Relaxed structures: Pnnm CaCl2(010) on P6322 CaTa4O11(10-12)

4 cells of CaCl2(010) on 1 of CaTa4O11(10-12), with [100] along [1-210]; the film is strained by +0.0% and −1.6% in the plane and +0.9% along its normal. The learned potential PET-MAD placed the film on the substrate, for up to three pairs of terminations. DFT then relaxed up to 6 Å on each side of the interface, with the rest of the substrate held and the rest of the film rigid, and the same atoms of each slab alone.

The interface (34 Ca, 48 Cl, 110 O and 40 Ta atoms), relaxed in r2SCAN+rVV10:
232
Lattice="6.2024 0 0 0 16.3126 0 0 0 53.76" pbc="T T F"
O 3.516 1.743 7.442
O 2.388 9.675 7.593
O 5.702 9.677 7.577
O 0.894 11.97 7.589
O 0.604 1.576 7.665
O 2.381 3.977 7.927
O 1.583 6.738 7.868
O 1.928 14.846 7.995
Ta 5.046 0.982 8.122
Ta 4.06 9.016 8.101
O 4.284 7.166 8.263
O 4.721 15.504 8.404
Ta 2.886 5.687 8.525
Ca 6.179 13.731 8.556
Ta 0.974 10.565 8.661
Ta 2.033 2.237 8.796
O 4.725 4.848 9.226
O 3.994 13.25 9.492
Ta 2.896 14.903 9.494
O 2.449 0.59 9.737
Ca 0.071 6.828 9.713
O 4.057 9.754 9.719
O 5.035 1.662 9.767
O 0.775 3.159 10.004
O 2.207 11.355 10.048
O 6.005 11.686 9.962
O 2.138 5.796 10.225
O 1.393 14.003 10.345
O 3.098 3.086 10.432
O 0.515 9.088 10.371
Ta 5.05 3.528 10.558
Ta 4.119 11.598 10.585
O 0.016 4.862 11.447
Ta 1.983 4.362 11.63
Ta 1.06 12.549 11.607
O 3.631 15.093 11.559
O 3.882 4.76 12.028
O 5.597 7.312 11.984
O 4.656 10.334 11.99
O 3.064 12.353 12.043
O 5.41 12.976 12.001
O 5.121 2.338 12.148
Ca 3.156 0.916 12.343
Ta 0.02 9.185 12.269
O 1 10.888 12.571
O 1.594 2.924 12.791
O 1.565 5.7 13.053
Ta 5.332 5.7 13.053
O 1.536 13.857 13.053
Ta 3.971 13.857 13.053
O 1.594 8.476 13.316
O 1 0.513 13.536
Ta 0 2.212 13.727
Ca 3.101 10.368 13.727
O 5.609 4.066 14.095
O 3.869 6.576 14.054
O 5.202 9.153 14.089
O 5.434 14.733 14.054
O 3.101 15.358 14.119
O 4.609 1.19 14.309
Ta 1.986 6.973 14.507
O 3.694 12.607 14.536
Ta 1.115 15.129 14.507
O 0 6.558 14.683
O 3.101 8.381 15.466
O 0.593 2.331 15.613
Ta 5.087 7.965 15.642
Ta 4.217 16.122 15.642
O 1.508 13.749 15.84
O 0 15.893 16.03
O 2.333 0.206 16.095
O 2.101 5.785 16.06
O 0.768 8.362 16.095
O 2.508 10.873 16.054
Ca 0 4.57 16.422
Ta 3.101 12.726 16.422
O 4.102 14.425 16.613
O 4.695 6.462 16.833
Ta 0.87 1.081 17.096
O 4.637 1.081 17.096
Ta 2.231 9.238 17.096
O 4.667 9.238 17.096
O 4.695 12.014 17.358
O 4.102 4.05 17.578
Ta 3.101 5.749 17.769
Ca 0 13.906 17.769
O 2.333 1.957 18.096
O 2.508 7.603 18.137
O 0.768 10.114 18.096
O 2.101 12.691 18.131
O 0 2.583 18.161
O 1.508 4.727 18.352
Ta 4.217 2.354 18.55
Ta 5.087 10.51 18.55
O 0.593 16.145 18.578
O 3.101 10.095 18.725
O 0 11.918 19.509
Ta 1.115 3.347 19.684
O 3.694 5.868 19.655
Ta 1.986 11.503 19.684
O 4.609 0.973 19.882
O 3.101 3.118 20.072
O 5.434 3.743 20.137
O 5.202 9.322 20.102
O 3.869 11.899 20.137
O 5.609 14.41 20.096
Ca 3.101 8.107 20.464
Ta 0 16.264 20.464
O 1 1.65 20.655
O 1.594 9.999 20.875
O 1.536 4.619 21.138
Ta 3.971 4.619 21.138
O 1.565 12.775 21.138
Ta 5.332 12.775 21.138
O 1.594 15.551 21.4
O 0.993 7.593 21.574
Ca 3.129 1.231 21.818
Ta 0.017 9.289 21.844
O 5.425 5.541 22.139
O 3.093 6.143 22.162
O 5.63 11.18 22.189
O 3.866 13.649 22.18
O 5.186 16.23 22.158
O 4.607 8.299 22.392
O 3.643 3.393 22.6
Ta 1.115 5.937 22.581
Ta 1.972 14.074 22.553
O 0.011 13.684 22.742
O 3.065 15.444 23.578
Ta 4.226 6.85 23.659
O 0.633 9.423 23.672
Ta 5.021 15.012 23.699
O 1.47 4.518 23.91
O 0.029 6.691 24.1
O 2.373 7.316 24.144
O 2.024 12.933 24.233
O 0.736 15.522 24.184
O 2.48 1.662 24.303
Ca 0.054 11.602 24.506
Ta 3.003 3.591 24.616
O 4.124 5.19 24.655
O 4.791 13.557 24.918
O 4.624 0.014 25.139
Ta 2.108 0.022 25.207
O 4.87 2.795 25.239
O 4.72 8.101 25.152
Ta 0.903 8.176 25.305
O 4.023 11.161 25.329
Ta 3.062 12.945 25.838
Ca 0.024 4.871 25.876
Ta 4.272 9.564 26.23
O 6.2 9.775 26.197
O 2.237 3.648 26.287
O 2.473 8.89 26.276
O 2.576 14.796 26.317
O 0.773 0.66 26.415
Ta 5.155 1.372 26.365
O 0.745 6.913 26.647
O 1.947 11.985 26.891
O 3.606 1.038 27.336
Cl 4.125 5.771 27.764
Cl 4.488 13.202 27.963
Cl 5.846 2.987 28.059
Ca 2.144 7.399 28.404
Ca 2.812 3.334 28.51
Cl 4.269 9.519 28.573
Ca 2.807 15.606 28.617
Ca 2.414 11.609 29.071
Cl 1.242 5.296 29.81
Cl 1.186 13.803 29.846
Cl 1.084 9.45 29.87
Cl 1.562 1.245 29.979
Cl 4.482 15.658 30.739
Cl 4.237 3.377 30.967
Cl 4.168 7.452 31.038
Cl 4.192 11.613 31.15
Ca 5.789 1.404 31.994
Ca 5.696 5.451 31.974
Ca 5.654 9.457 32.072
Ca 5.741 13.627 32.081
Cl 0.965 3.409 33.11
Cl 0.965 7.487 33.11
Cl 0.965 11.566 33.11
Cl 0.965 15.644 33.11
Cl 4.067 1.37 34.2
Cl 4.067 5.448 34.2
Cl 4.067 9.526 34.2
Cl 4.067 13.604 34.2
Ca 2.623 3.41 35.286
Ca 2.623 7.488 35.286
Ca 2.623 11.566 35.286
Ca 2.623 15.644 35.286
Cl 1.174 1.372 36.37
Cl 1.174 5.45 36.37
Cl 1.174 9.528 36.37
Cl 1.174 13.606 36.37
Cl 4.274 3.411 37.468
Cl 4.274 7.489 37.468
Cl 4.274 11.567 37.468
Cl 4.274 15.646 37.468
Ca 5.724 1.372 38.551
Ca 5.724 5.45 38.551
Ca 5.724 9.528 38.551
Ca 5.724 13.607 38.551
Cl 0.965 3.409 39.638
Cl 0.965 7.487 39.638
Cl 0.965 11.566 39.638
Cl 0.965 15.644 39.638
Cl 4.067 1.37 40.727
Cl 4.067 5.448 40.727
Cl 4.067 9.526 40.727
Cl 4.067 13.604 40.727
Ca 2.619 3.409 41.805
Ca 2.619 7.488 41.805
Ca 2.619 11.566 41.805
Ca 2.619 15.644 41.805
Cl 1.094 1.37 42.795
Cl 1.094 5.448 42.795
Cl 1.094 9.526 42.795
Cl 1.094 13.604 42.795
Cl 4.128 3.403 44.073
Cl 4.128 7.481 44.073
Cl 4.128 11.559 44.073
Cl 4.128 15.638 44.073
Ca 5.757 1.364 45.017
Ca 5.757 5.442 45.017
Ca 5.757 9.52 45.017
Ca 5.757 13.599 45.017
Cl 0.612 3.402 46.312
Cl 0.612 7.481 46.312
Cl 0.612 11.559 46.312
Cl 0.612 15.637 46.312

The strained slab of Pnnm CaCl2(010) alone (24 Ca and 48 Cl atoms), relaxed in r2SCAN+rVV10:
72
Lattice="6.2024 0 0 0 16.3126 0 0 0 32" pbc="T T F"
Cl 3.728 1.375 6.617
Cl 3.713 5.448 6.604
Cl 3.728 9.529 6.614
Cl 3.729 13.608 6.618
Ca 2.654 3.413 7.908
Ca 2.656 7.491 7.903
Ca 2.658 11.569 7.907
Ca 2.658 15.648 7.91
Cl 1.018 1.374 8.837
Cl 1.018 5.452 8.838
Cl 1.019 9.529 8.836
Cl 1.02 13.607 8.838
Cl 4.192 3.418 10.129
Cl 4.192 7.495 10.128
Cl 4.191 11.572 10.131
Cl 4.191 15.652 10.134
Ca 5.721 1.379 11.113
Ca 5.72 5.457 11.113
Ca 5.72 9.534 11.113
Ca 5.719 13.613 11.113
Cl 0.965 3.417 12.194
Cl 0.965 7.495 12.194
Cl 0.965 11.573 12.194
Cl 0.965 15.651 12.194
Cl 4.066 1.377 13.283
Cl 4.066 5.455 13.283
Cl 4.066 9.533 13.283
Cl 4.066 13.611 13.283
Ca 2.622 3.418 14.369
Ca 2.622 7.496 14.369
Ca 2.622 11.574 14.369
Ca 2.622 15.652 14.369
Cl 1.173 1.379 15.453
Cl 1.173 5.457 15.453
Cl 1.173 9.535 15.453
Cl 1.173 13.614 15.453
Cl 4.273 3.419 16.552
Cl 4.273 7.497 16.552
Cl 4.273 11.575 16.552
Cl 4.273 15.653 16.552
Ca 5.723 1.38 17.635
Ca 5.723 5.458 17.635
Ca 5.723 9.536 17.635
Ca 5.723 13.614 17.635
Cl 0.965 3.417 18.721
Cl 0.965 7.495 18.721
Cl 0.965 11.573 18.721
Cl 0.965 15.651 18.721
Cl 4.066 1.377 19.811
Cl 4.066 5.455 19.811
Cl 4.066 9.533 19.811
Cl 4.066 13.611 19.811
Ca 2.619 3.417 20.889
Ca 2.619 7.495 20.889
Ca 2.619 11.573 20.889
Ca 2.619 15.651 20.889
Cl 1.094 1.377 21.878
Cl 1.094 5.456 21.878
Cl 1.094 9.534 21.878
Cl 1.094 13.612 21.878
Cl 4.128 3.41 23.156
Cl 4.128 7.489 23.156
Cl 4.128 11.567 23.156
Cl 4.128 15.645 23.156
Ca 5.756 1.372 24.1
Ca 5.756 5.45 24.1
Ca 5.756 9.528 24.1
Ca 5.756 13.606 24.1
Cl 0.612 3.41 25.396
Cl 0.612 7.488 25.396
Cl 0.612 11.566 25.396
Cl 0.612 15.644 25.396
